Relaxed point defects in Al2SbAs (P-4m2)

Each is one defect in a periodic cell, named by the atoms that it adds and removes. Nearby atoms may have rearranged, and its site needn't be the most stable one. Unless it was free, the lattice is the bulk crystal's, which may come from another functional.

Be in place of one Al atom (Al23As12BeSb12, atomic moments summing to 0.5 μB), loosely relaxed in r2SCAN+rVV10:
48
Lattice="-4.1769 -8.3538 -5.9204 4.1769 -8.3538 5.9204 -8.3538 4.1769 5.9204" pbc="T T T"
As -2.091 -10.442 -2.953
As -6.155 -6.266 -3.041
As -2.21 -6.267 -3.05
Al -2.075 -12.537 -1.572
Al -6.262 -8.311 -1.629
Al -2.121 -8.313 -1.633
Al -6.257 -4.222 -1.625
Al -2.118 -4.22 -1.632
Sb -4.189 -8.358 -0.007
Sb -0.02 -8.375 -0.025
Sb -8.346 -4.179 -0.016
Sb -4.186 -4.182 0
Sb -0.017 -4.159 -0.025
Sb -0.002 -16.546 0.066
Sb -0.002 -12.692 0.064
Al 0.001 -10.491 1.613
Al -4.179 -10.444 1.597
Al -8.366 -6.262 1.587
Al -4.194 -6.273 1.597
Al -0.008 -6.265 1.617
Al -8.415 -2.097 1.6
Al -4.199 -2.086 1.591
Al -0.015 -2.04 1.614
Be -0.012 -14.619 1.683
As -2.09 -10.455 2.965
As -6.268 -10.443 2.961
As -6.286 -6.277 2.969
As -2.101 -6.269 2.964
As -6.298 -2.09 2.951
As -2.108 -2.079 2.963
Al -6.288 -12.523 4.345
Al -6.291 -8.366 4.342
Al -2.09 -8.361 4.327
Al 2.104 -8.347 4.349
Al -6.267 -4.176 4.311
Al -2.093 -4.172 4.324
Al -6.263 0.001 4.312
Sb -4.183 -8.361 5.918
Sb -0.005 -8.342 5.923
Sb -4.185 -4.178 5.919
Sb -0.006 -4.18 5.92
Sb -4.172 0.007 5.904
Al -4.168 -6.271 7.513
Al 0.044 -6.258 7.547
Al -4.173 -2.08 7.507
As -6.254 -6.268 8.89
As -2.082 -6.255 8.888
As -6.264 -2.088 8.877

Be in place of one Al atom (Al47As24BeSb24, charge -1), relaxed in r2SCAN+rVV10:
96
Lattice="0 8.3538 11.8408 8.3538 -12.5307 0 8.3538 12.5307 0" pbc="T T T"
Sb 4.176 -4.178 0.003
Sb 8.352 -4.196 0.002
Sb 12.529 -4.177 0.002
Sb 4.168 0.007 0.001
Sb 12.538 0.009 0.001
Sb 4.165 4.17 0
Sb 8.352 4.185 0.004
Sb 12.539 4.168 0.001
Sb 8.352 8.375 0.004
Sb 8.351 -12.385 0.098
Sb 8.35 -8.499 0.101
Be 8.356 -10.443 1.599
Al 8.357 -6.323 1.564
Al 4.173 -2.083 1.593
Al 8.357 -2.099 1.59
Al 12.54 -2.082 1.594
Al 4.118 2.089 1.617
Al 8.356 2.09 1.599
Al 12.594 2.088 1.619
Al 4.172 6.258 1.594
Al 8.357 6.28 1.596
Al 12.543 6.257 1.595
Al 8.356 10.501 1.563
As 1.968 2.089 2.871
As 14.744 2.089 2.87
As 6.275 -6.276 2.962
As 10.436 -6.277 2.961
As 6.266 -2.09 2.96
As 10.445 -2.09 2.961
As 6.249 2.089 2.953
As 10.46 2.089 2.953
As 6.264 6.267 2.963
As 10.447 6.268 2.963
As 6.274 10.453 2.96
As 10.436 10.453 2.959
Al 6.269 -4.186 4.319
Al 10.441 -4.187 4.319
Al 2.076 0.049 4.282
Al 6.259 0.003 4.324
Al 10.445 0.003 4.325
Al 14.63 0.049 4.282
Al 2.075 4.126 4.286
Al 14.631 4.126 4.285
Al 6.257 4.173 4.326
Al 10.45 4.173 4.326
Al 6.264 8.364 4.319
Al 10.444 8.365 4.319
Sb 8.352 -8.35 5.912
Sb 8.354 -4.173 5.925
Sb 4.158 0.005 5.91
Sb 8.35 0.001 5.919
Sb 12.545 0.005 5.909
Sb 4.157 4.172 5.916
Sb 8.353 4.174 5.918
Sb 12.547 4.174 5.916
Sb 4.175 8.358 5.923
Sb 8.353 8.356 5.921
Sb 12.532 8.357 5.922
Sb 8.351 12.533 5.909
Al 8.358 -6.271 7.516
Al 8.357 -2.084 7.525
Al 4.186 2.084 7.517
Al 8.356 2.088 7.519
Al 12.526 2.085 7.517
Al 4.165 6.264 7.515
Al 8.357 6.263 7.512
Al 12.548 6.264 7.515
Al 4.175 10.451 7.516
Al 8.358 10.452 7.51
Al 12.54 10.45 7.515
Al 8.357 14.621 7.503
As 6.267 -2.086 8.889
As 10.443 -2.085 8.89
As 6.272 2.076 8.893
As 10.438 2.076 8.893
As 2.082 6.277 8.897
As 6.263 6.263 8.877
As 10.448 6.263 8.877
As 14.63 6.277 8.896
As 6.269 10.443 8.881
As 10.444 10.443 8.881
As 6.268 14.619 8.881
As 10.442 14.618 8.882
Al 2.086 4.177 10.244
Al 6.267 4.171 10.243
Al 10.44 4.172 10.243
Al 14.621 4.178 10.244
Al 6.257 8.353 10.247
Al 10.452 8.353 10.247
Al 6.317 -0.008 10.285
Al 10.388 -0.008 10.286
Al 2.037 8.363 10.285
Al 14.669 8.363 10.285
Al 6.258 12.531 10.251
Al 10.449 12.531 10.251
Sb 8.353 8.352 11.839

One Al vacancy (Al31As16Sb16), relaxed in r2SCAN+rVV10:
63
Lattice="0 0 -11.8408 -8.3538 8.3538 -5.9204 16.7076 0 11.8408" pbc="T T T"
As -6.262 6.333 -14.788
Sb 0 0.501 -11.771
Sb 0 3.676 -11.771
Sb 0 8.209 -11.78
Sb -4.162 8.342 -11.827
Al 0 6.002 -10.203
Al -4.188 6.259 -10.23
As -2.068 2.088 -8.992
As 2.068 2.088 -8.992
As -2.092 6.198 -8.867
As 2.092 6.198 -8.867
As -6.288 6.304 -8.848
Al 2.122 0.112 -7.55
Al -2.122 4.065 -7.55
Al 2.122 4.065 -7.55
Al -2.072 8.321 -7.528
Al 2.072 8.321 -7.528
Sb 0 0.017 -5.958
Sb 0 4.16 -5.958
Sb 4.192 4.188 -5.907
Sb 8.354 4.322 -5.86
Sb 0 8.336 -5.903
Al 0 2.088 -4.347
Al 4.224 2.088 -4.347
Al 8.354 2.088 -4.335
Al 0 6.222 -4.329
Al -4.165 6.271 -4.31
Al 4.165 6.271 -4.31
Al 8.354 6.529 -4.282
As 2.127 2.088 -3.009
As 6.289 2.088 -2.946
As 10.419 2.088 -2.946
As -2.066 6.227 -2.927
As 2.066 6.227 -2.927
As 6.262 6.333 -2.947
Al 2.074 0.071 -1.568
Al -2.074 4.106 -1.568
Al 2.074 4.106 -1.568
Al 6.282 4.21 -1.608
Al 10.426 4.21 -1.608
Al -2.066 8.324 -1.579
Al 2.066 8.324 -1.579
Sb 4.204 0.014 0.012
Sb 12.503 0.014 0.012
Sb 4.204 4.163 0.012
Sb 8.354 4.195 0.018
Sb 12.503 4.163 0.012
Sb 4.162 8.342 0.014
Al 8.354 2.088 1.596
Al 4.188 6.259 1.611
Al 8.354 6.309 1.591
Al 4.201 2.088 1.66
Al 12.506 2.088 1.66
As 6.313 2.088 3.008
As 10.395 2.088 3.008
As 6.288 6.304 2.993
Al 14.586 0.112 4.291
Al 6.288 4.206 4.341
Al 10.42 4.206 4.341
Sb 12.516 4.188 5.934
Al 12.483 2.088 7.494
As 14.58 2.088 8.832
Al 14.633 0.071 10.273
